Relaxed crystal structures

Gd2Hf2O7 (Fd-3m), relaxed in BEEF-vdW:
{"group": "Fd-3m", "origin": 2, "cell": {"a": 10.648}, "sites": [["Gd", "16d", 0.5, 0.5, 0.5], ["Hf", "16c", 0, 0, 0], ["O", "48f", 0.3352, 0.125, 0.125], ["O", "8b", 0.375, 0.375, 0.375]]}

GdScO3 (Pnma), relaxed in BEEF-vdW:
{"group": "Pbnm", "cell": {"a": 5.539, "b": 5.797, "c": 8.043}, "sites": [["Gd", "4c", -0.0173, 0.0583, 0.25], ["Sc", "4b", 0.5, 0, 0], ["O", "4c", 0.1218, 0.4491, 0.25], ["O", "8d", 0.6937, 0.3043, 0.0639]]}

GdCrO3 (Pnma), relaxed in BEEF-vdW:
{"group": "Pbnm", "cell": {"a": 5.364, "b": 5.599, "c": 7.684}, "sites": [["Gd", "4c", -0.015, 0.0618, 0.25], ["Cr", "4b", 0.5, 0, 0], ["O", "4c", 0.0979, 0.4697, 0.25], ["O", "8d", 0.6977, 0.2986, 0.0505]]}

Gd2Ge2O7 (P41212), relaxed in BEEF-vdW:
{"group": "P4_12_12", "cell": {"a": 6.984, "c": 12.719}, "sites": [["Gd", "8b", 0.1214, 0.3493, 0.116], ["Ge", "8b", 0.0975, 0.1552, 0.6288], ["O", "4a", 0.8027, 0.8027, 0], ["O", "8b", 0.0267, 0.077, 0.8758], ["O", "8b", 0.0613, 0.6609, 0.1777], ["O", "8b", 0.1433, 0.3098, 0.2961]]}

GdRhO3 (Pnma), relaxed in BEEF-vdW:
{"group": "Pbnm", "cell": {"a": 5.373, "b": 5.85, "c": 7.758}, "sites": [["Gd", "4c", -0.0266, 0.0806, 0.25], ["Rh", "4b", 0.5, 0, 0], ["O", "4c", 0.1265, 0.4531, 0.25], ["O", "8d", 0.6804, 0.3079, 0.0599]]}
